Computed properties of Gd3Pt2AuIn3 (P-62m)

This crystal was modelled from La3Pt2NiIn3 (P-62m; itself a constructed crystal) by replacing Ni by Au, then replacing La by Gd.

The geometry is from PBEsol (our DFT code, 420 eV cutoff) under symmetry constraints. Values from the hybrid HSE06 (our DFT code) and the machine-learned potential SevenNet-l3i5 follow a separate relaxation.

Computing times, on virtual CPUs of a shared AMD EPYC server
Method | k-points | One run
PBEsol (our DFT code) | 5×5×8 | 98 s on 1 CPU
r2SCAN (our DFT code) | 5×5×8 | 96 s on 1 CPU
v2-sregTM (VASP) | 5×5×8 | not given
HSEsol (our DFT code) | 5×5×8 | 78 s on 16 CPUs
HSE06 (our DFT code) | 5×5×8 | 82 s on 16 CPUs
SevenNet-l3i5 | n/a | under 1 s on 1 CPU
One run is the wall time to compute the 9-atom cell from scratch, at fixed geometry with those k-points, plus any analysis of its bands, orbitals and charges, which differs between methods.

PBEsol: This metal's shear constants change too much with the k-mesh or smearing to give. PBEsol: Without U the 4f levels lie too near the Fermi level. HSE06: An open 4f shell can settle in one of several states, which need not be the lowest. HSE06 tends to make a metal's bands too wide and its moments too large, so a GGA is often nearer to measurement. The density of states is a broadened average over interpolated bands, and can be 20% or more from the value at the Fermi level itself. Bulk Gd3Pt2AuIn3 was computed with parallel spins. At its relaxed geometry under PBEsol, the lower of two antiparallel starts ends within 15 meV per magnetic atom, so the true order is left open.

Hexagonal, P-62m (No. 189), with a = 7.710 Å, c = 3.811 Å
Au 1a (0, 0, 0)
In 3g (0, 0.7327, 1/2)
Gd 3f (0, 0.4084, 0)
Pt 2d (1/3, 2/3, 1/2)

Property | Method and value
Formation energy (eV/atom) | PBEsol gives −0.932, HSE06 gives −0.998, SevenNet-l3i5 gives −0.931
Spin moment per atom (μB) | PBEsol gives 2.36, HSE06 gives 2.40
Volume per atom (Å³) | PBEsol gives 21.80, HSE06 gives 22.51, SevenNet-l3i5 gives 22.85
Bulk modulus (GPa) | PBEsol gives 102, SevenNet-l3i5 gives 88
Density of states at E_F (states/eV per atom) | PBEsol gives 0.60, HSE06 gives 0.42
Highest phonon at Γ (cm⁻¹) | PBEsol gives 162, SevenNet-l3i5 gives 147

It has no band gap in PBEsol. It has none in HSEsol or HSE06 either.

At 0 K, PBEsol finds no imaginary vibration at the zone centre.